Relaxed point defects in SrSiO3 (C2/c)

Each is one defect in a periodic cell, named by the atoms that it adds and removes. Nearby atoms may have rearranged, and its site needn't be the most stable one. Unless it was free, the lattice is the bulk crystal's, which may come from another functional.

One O vacancy (O53Si18Sr18, charge +1, atomic moments summing to 0.4 μB), relaxed in r2SCAN:
89
Lattice="-4.0086 0 10.1278 12.3456 0 -0.0034 6.1728 10.7283 -0.0017" pbc="T T T"
Sr 11.263 1.693 0.004
Sr 3.102 1.781 0
Sr 7.261 1.855 0.039
Sr 5.093 5.298 0.042
Sr 9.272 5.353 0.019
Sr 11.275 8.865 0.035
Sr 15.42 8.944 0.038
Sr 7.249 8.997 0.038
O 13.453 2.967 0.973
O 7.323 6.462 1.097
O 13.481 10.081 1.094
O 9.234 2.865 1.214
O 5.132 3.111 1.153
O 15.29 6.465 1.192
O 11.401 6.631 1.164
O 9.128 10.073 1.2
O 17.487 10.271 1.165
Si 12.911 3.279 2.427
Si 6.702 6.832 2.519
O 6.484 8.49 2.534
Si 12.878 10.434 2.527
O 3.817 1.378 2.599
O 6.479 1.364 2.551
Si 5.156 2.381 2.566
Si 9.847 3.247 2.632
O 10.086 4.896 2.611
Si 11.39 5.934 2.591
O 5.154 6.201 2.564
Si 3.608 6.842 2.595
O 16.179 8.498 2.57
Si 5.161 9.507 2.563
O 11.329 9.802 2.562
Si 9.786 10.442 2.602
O 11.424 2.601 2.67
O 12.737 4.901 2.664
O 7.365 6.465 3.924
O 13.537 10.058 3.931
O 9.217 2.874 4.044
O 5.174 3.11 3.985
O 2.997 6.494 4.03
O 11.395 6.702 3.984
O 9.191 10.095 4.044
O 5.189 10.228 3.985
Sr 7.247 1.788 5.09
Sr 5.24 5.313 5.084
Sr 9.25 5.429 5.097
Sr 7.255 8.914 5.073
Sr 11.406 8.899 5.083
Sr 15.432 8.987 5.097
Sr -1.064 1.616 5.156
Sr 3.213 1.825 5.17
Sr 13.378 5.554 5.193
O 11.522 4.161 6.11
O 9.297 0.444 6.23
O 5.299 0.685 6.165
O 0.993 0.767 6.23
O 3.05 4.046 6.194
O 7.134 4.238 6.239
O 9.312 7.618 6.198
O 5.319 7.805 6.161
O 13.297 7.855 6.302
Si 1.62 0.334 7.638
Si 4.709 0.298 7.602
O 3.174 0.955 7.635
Si 9.316 1.188 7.642
O -1.695 2.195 7.613
O 8.003 2.214 7.638
Si 10.902 3.849 7.554
Si 7.803 3.875 7.641
O 9.358 4.498 7.573
Si 3.137 4.774 7.616
O 4.471 5.779 7.58
Si 4.714 7.436 7.591
O 3.178 8.1 7.643
Si 9.321 8.376 7.597
O 8.004 9.405 7.579
O 10.657 9.378 7.587
O 1.833 5.822 7.67
Si 1.63 7.483 7.706
O -0.777 4.249 8.948
O 5.37 0.657 9.002
O 3.185 4.023 9.019
O 9.325 7.658 9.018
O 5.387 7.779 8.997
O -3.003 0.453 9.052
O 1.01 0.661 9.074
O 7.209 4.256 9.071
O 1.027 7.838 9.134
Sr 9.427 5.464 10.066

One O vacancy (O107Si36Sr36, charge +2), relaxed in r2SCAN:
179
Lattice="0 -14.3044 0 10.1814 -3.5761 -10.1294 8.337 -7.1522 10.1244" pbc="T T T"
O 9.26 -11.247 -9
O 9.159 -4.03 -9.013
Si 10.501 -14.46 -8.042
O 7.956 -13.009 -7.563
Si 9.196 -11.896 -7.565
O 9.184 -8.092 -7.609
Si 7.637 -7.449 -7.575
Si 10.729 -7.447 -7.641
O 7.856 -5.793 -7.594
O 10.504 -5.791 -7.622
Si 9.177 -4.781 -7.609
O 9.279 -15.3 -7.49
Si 7.636 -14.645 -7.523
O 10.588 -12.977 -7.499
O 9.226 -11.172 -6.165
O 11.382 -7.814 -6.232
O 9.206 -4.038 -6.198
O 13.201 -18.481 -6.111
O 7.068 -15.02 -6.102
O 13.152 -11.382 -6.144
O 7.038 -7.804 -6.139
Sr 9.235 -8.924 -5.059
Sr 13.293 -8.837 -5.07
Sr 11.283 -5.38 -5.081
Sr 7.068 -5.332 -5.065
Sr 7.077 -12.431 -5.015
Sr 9.108 -16.304 -4.941
Sr 13.502 -16.087 -4.942
Sr 11.208 -12.275 -4.931
O 9.38 -13.745 -4.05
O 13.333 -20.97 -3.96
O 13.176 -13.839 -4.001
O 9.323 -6.464 -4.003
O 7.145 -17.453 -3.903
O 11.225 -17.112 -3.936
O 4.997 -13.625 -3.913
O 7.18 -10.25 -3.95
O 11.101 -10.015 -3.853
O 4.972 -6.478 -3.904
O 12.046 -19.197 -2.555
O 14.703 -19.239 -2.558
Si 8.761 -14.045 -2.597
O 7.223 -13.388 -2.586
Si 13.283 -13.113 -2.577
O 14.618 -12.112 -2.637
Si 14.861 -10.46 -2.623
O 13.341 -9.773 -2.557
O 8.504 -8.482 -2.551
Si 8.718 -6.824 -2.567
Si 13.358 -20.235 -2.549
Si 14.944 -17.593 -2.54
Si 11.836 -17.538 -2.515
O 13.403 -16.936 -2.509
Si 7.15 -16.699 -2.496
O 5.847 -15.666 -2.524
O 8.492 -15.696 -2.536
Si 5.669 -14.008 -2.52
O 11.994 -12.047 -2.503
Si 11.794 -10.383 -2.46
Si 7.189 -9.512 -2.536
O 5.861 -8.503 -2.524
Si 5.628 -6.847 -2.498
O 7.17 -6.198 -2.531
O 13.345 -13.862 -1.176
O 9.423 -13.645 -1.208
O 3.228 -10.053 -1.191
O 15.52 -10.13 -1.21
O 9.382 -6.45 -1.169
O 3.21 -2.862 -1.177
O 13.385 -20.971 -1.136
O 7.169 -17.411 -1.08
O 15.613 -17.251 -1.139
O 11.205 -17.191 -1.095
O 5.095 -13.634 -1.079
O 17.37 -13.631 -1.073
O 7.215 -10.257 -1.129
O 5.016 -6.5 -1.066
O 17.449 -20.839 -1.01
O 11.224 -10.028 -1.021
Sr 17.385 -23.454 -0.163
Sr 1.173 -8.743 -0.174
Sr 3.191 -12.554 -0.085
Sr 11.27 -19.715 -0.004
Sr 15.445 -19.67 -0.044
Sr 5.109 -16.151 0.024
Sr 9.265 -16.091 0.02
Sr 17.474 -16.124 -0.006
Sr 13.412 -16.023 0
Sr 11.276 -12.586 0.023
Sr 15.397 -12.559 -0.029
Sr 7.284 -12.448 -0.025
Sr 5.124 -8.993 -0.001
Sr 9.257 -8.914 0.005
Sr 13.408 -8.871 -0.018
Sr 3.12 -5.306 -0.014
Sr 7.255 -5.299 0.004
Sr 1.091 -1.725 -0.011
O 1.207 -11.386 0.949
O 13.51 -11.376 1.045
O 13.53 -18.549 1.054
O 15.318 -14.975 1.146
O 7.318 -14.94 1.06
O 11.34 -14.774 1.119
O 5.133 -11.185 1.11
O 7.301 -7.808 1.056
O 11.349 -7.595 1.107
O 1.157 -4.225 1.059
O 5.133 -4.032 1.125
O 15.43 -22.198 1.171
O 9.154 -18.546 1.161
O 2.956 -14.926 1.171
O 9.153 -11.398 1.158
O 2.95 -7.817 1.162
O 11.362 -18.818 2.522
Si 12.909 -18.187 2.481
O 10.036 -16.523 2.55
O 12.686 -16.532 2.508
Si 11.362 -15.509 2.531
O 5.159 -15.202 2.534
Si 6.715 -14.583 2.493
O 6.482 -12.927 2.515
Si 5.166 -11.907 2.527
O 11.362 -11.65 2.522
Si 12.907 -11.014 2.478
O 10.039 -9.357 2.525
O 12.693 -9.355 2.491
Si 11.363 -8.34 2.513
O 5.151 -8.081 2.536
Si 6.702 -7.447 2.489
O 6.486 -5.791 2.51
Si 5.165 -4.773 2.533
Si 9.814 -18.18 2.566
Si 3.616 -14.565 2.576
O 3.809 -12.896 2.572
Si 9.817 -11.013 2.554
Si 3.607 -7.439 2.565
O 3.837 -5.787 2.555
O 13.589 -18.574 3.871
O 7.373 -14.959 3.896
O 11.388 -14.772 3.941
O 13.567 -11.375 3.884
O 5.183 -11.181 3.948
O 7.366 -7.822 3.889
O 11.392 -7.616 3.93
O 5.194 -4.037 3.945
O 9.206 -18.537 3.998
O 9.214 -11.362 3.99
Sr 11.425 -19.736 5.027
Sr 5.271 -16.165 5.043
Sr 11.431 -12.573 5.034
Sr 7.306 -12.5 5.042
Sr 5.261 -8.974 5.025
Sr 9.27 -8.863 5.045
Sr 7.269 -5.369 5.045
Sr 13.431 -16.08 5.053
Sr 9.28 -16.012 5.055
Sr 13.39 -8.946 5.063
O 11.511 -17.24 6.096
O 11.482 -10.029 6.109
O 5.305 -6.501 6.092
O 9.334 -20.99 6.16
O 9.329 -13.815 6.172
O 5.354 -13.618 6.156
O 7.124 -10.024 6.219
O 7.117 -17.192 6.277
Si 10.914 -17.592 7.529
Si 10.885 -10.384 7.544
Si 9.367 -20.263 7.571
O 8.036 -19.245 7.594
O 10.691 -19.247 7.565
Si 7.822 -17.589 7.646
O 9.365 -16.949 7.571
Si 9.351 -13.046 7.564
O 8.019 -12.049 7.585
O 10.675 -12.04 7.551
Si 7.792 -10.393 7.617
O 9.336 -9.754 7.585
O 9.376 -20.992 8.989
O 9.373 -13.76 8.988

One O vacancy (O107Si36Sr36), relaxed in r2SCAN:
179
Lattice="0 -14.3044 0 10.1814 -3.5761 -10.1294 8.337 -7.1522 10.1244" pbc="T T T"
O 9.191 -11.231 -8.984
O 9.155 -4.048 -9.002
Si 9.224 -11.969 -7.569
O 9.177 -8.096 -7.596
Si 7.63 -7.459 -7.563
Si 10.724 -7.459 -7.636
O 7.85 -5.804 -7.582
O 10.502 -5.803 -7.614
Si 9.175 -4.789 -7.596
O 9.231 -15.265 -7.517
Si 10.876 -14.689 -7.538
Si 7.691 -14.629 -7.53
O 7.884 -12.968 -7.549
O 10.544 -12.981 -7.53
O 9.216 -11.189 -6.172
O 11.385 -7.83 -6.233
O 9.194 -4.07 -6.174
O 13.201 -18.525 -6.122
O 7.037 -14.982 -6.11
O 13.207 -11.366 -6.111
O 7.027 -7.814 -6.128
Sr 9.16 -16.213 -5.062
Sr 13.297 -16.026 -5.07
Sr 7.099 -12.452 -5.066
Sr 9.241 -8.996 -5.074
Sr 5.086 -8.946 -5.061
Sr 13.287 -8.86 -5.052
Sr 11.265 -5.371 -5.071
Sr 7.088 -5.312 -5.058
Sr 11.231 -12.391 -5.04
O 13.279 -13.835 -3.964
O 9.348 -13.677 -4.017
O 9.323 -6.491 -4.003
O 13.324 -20.979 -3.944
O 7.135 -17.427 -3.932
O 11.153 -17.168 -3.924
O 4.97 -13.631 -3.898
O 7.153 -10.262 -3.942
O 11.14 -10.028 -3.877
O 4.966 -6.483 -3.894
O 14.674 -19.224 -2.555
Si 14.895 -17.57 -2.575
O 8.491 -15.673 -2.553
Si 8.731 -14.018 -2.583
O 14.659 -12.089 -2.57
Si 14.898 -10.432 -2.572
O 8.498 -8.504 -2.55
Si 8.719 -6.848 -2.57
Si 13.348 -20.237 -2.535
O 12.024 -19.215 -2.534
Si 11.803 -17.556 -2.516
O 13.351 -16.924 -2.546
Si 7.161 -16.683 -2.523
O 5.844 -15.659 -2.511
Si 5.634 -14 -2.496
O 7.187 -13.373 -2.546
Si 13.327 -13.099 -2.548
O 12.016 -12.064 -2.513
Si 11.81 -10.405 -2.477
O 13.357 -9.779 -2.526
Si 7.176 -9.526 -2.531
O 5.852 -8.509 -2.513
Si 5.628 -6.854 -2.491
O 7.173 -6.213 -2.532
O 15.556 -17.201 -1.172
O 9.391 -13.641 -1.182
O 3.217 -10.057 -1.171
O 15.567 -10.07 -1.172
O 9.382 -6.475 -1.169
O 3.206 -2.908 -1.166
O 13.367 -20.975 -1.124
O 17.357 -20.791 -1.074
O 7.189 -17.415 -1.111
O 11.193 -17.205 -1.084
O 13.357 -13.84 -1.139
O 17.369 -13.656 -1.059
O 5.033 -13.637 -1.063
O 7.203 -10.261 -1.12
O 5.025 -6.498 -1.058
O 11.209 -10.057 -1.043
Sr 17.471 -23.296 0.04
Sr 11.271 -19.729 0.001
Sr 15.448 -19.672 0.023
Sr 5.088 -16.157 0.011
Sr 17.456 -16.187 0.016
Sr 9.258 -16.092 0.001
Sr 13.419 -16.021 -0.015
Sr 11.269 -12.582 0.008
Sr 3.071 -12.505 0.004
Sr 15.435 -12.516 -0.011
Sr 7.249 -12.448 -0.015
Sr 5.093 -9.004 0.012
Sr 1.072 -8.907 0.029
Sr 9.261 -8.935 0.003
Sr 13.454 -8.863 0.003
Sr 3.082 -5.374 0.002
Sr 7.245 -5.298 -0.005
Sr 1.069 -1.722 -0.008
O 1.111 -11.361 1.027
O 13.493 -18.534 1.057
O 7.32 -14.958 1.06
O 11.318 -14.769 1.12
O 13.495 -11.386 1.058
O 5.152 -11.189 1.123
O 7.319 -7.807 1.064
O 11.323 -7.61 1.121
O 1.147 -4.242 1.062
O 5.149 -4.04 1.122
O 15.361 -22.146 1.187
O 9.138 -18.552 1.165
O 2.96 -14.983 1.174
O 15.307 -14.985 1.161
O 9.136 -11.401 1.167
O 2.965 -7.82 1.178
O 11.343 -18.819 2.528
Si 12.888 -18.179 2.49
O 10.02 -16.525 2.548
O 12.667 -16.523 2.511
Si 11.343 -15.506 2.53
O 5.171 -15.243 2.534
Si 6.717 -14.603 2.494
O 3.853 -12.95 2.548
O 6.498 -12.946 2.515
Si 5.175 -11.93 2.53
O 11.343 -11.666 2.529
Si 12.889 -11.028 2.489
O 10.02 -9.371 2.547
O 12.667 -9.371 2.511
Si 11.344 -8.352 2.529
O 5.169 -8.088 2.541
Si 6.715 -7.451 2.497
O 6.495 -5.794 2.517
Si 5.172 -4.775 2.533
Si 9.798 -18.181 2.568
Si 3.626 -14.605 2.571
Si 9.798 -11.027 2.568
Si 3.624 -7.446 2.578
O 3.848 -5.79 2.554
O 13.549 -18.551 3.892
O 7.38 -14.975 3.895
O 11.369 -14.77 3.941
O 13.55 -11.4 3.891
O 5.186 -11.196 3.945
O 7.377 -7.826 3.898
O 11.368 -7.619 3.942
O 5.196 -4.037 3.944
O 9.193 -18.539 4
O 9.193 -11.383 4.001
Sr 7.258 -19.667 5.066
Sr 11.412 -19.734 5.056
Sr 5.251 -16.155 5.057
Sr 9.267 -16.029 5.073
Sr 11.413 -12.584 5.054
Sr 7.262 -12.518 5.064
Sr 5.248 -9.002 5.054
Sr 9.264 -8.873 5.074
Sr 13.416 -8.936 5.061
O 11.486 -17.224 6.122
O 5.31 -13.632 6.118
O 11.485 -10.075 6.125
O 5.318 -6.498 6.123
O 9.312 -20.99 6.183
O 7.134 -17.21 6.226
O 9.314 -13.84 6.181
O 7.126 -10.064 6.235
Si 9.336 -20.253 7.595
O 8.014 -19.235 7.613
O 10.661 -19.235 7.575
Si 7.792 -17.578 7.632
Si 10.882 -17.579 7.556
O 9.338 -16.941 7.594
Si 9.338 -13.111 7.598
O 8.014 -12.093 7.615
O 10.661 -12.09 7.577
Si 7.789 -10.438 7.637
Si 10.88 -10.434 7.558
O 9.334 -9.796 7.595
O 9.368 -20.996 9.002
O 9.363 -13.851 9.006
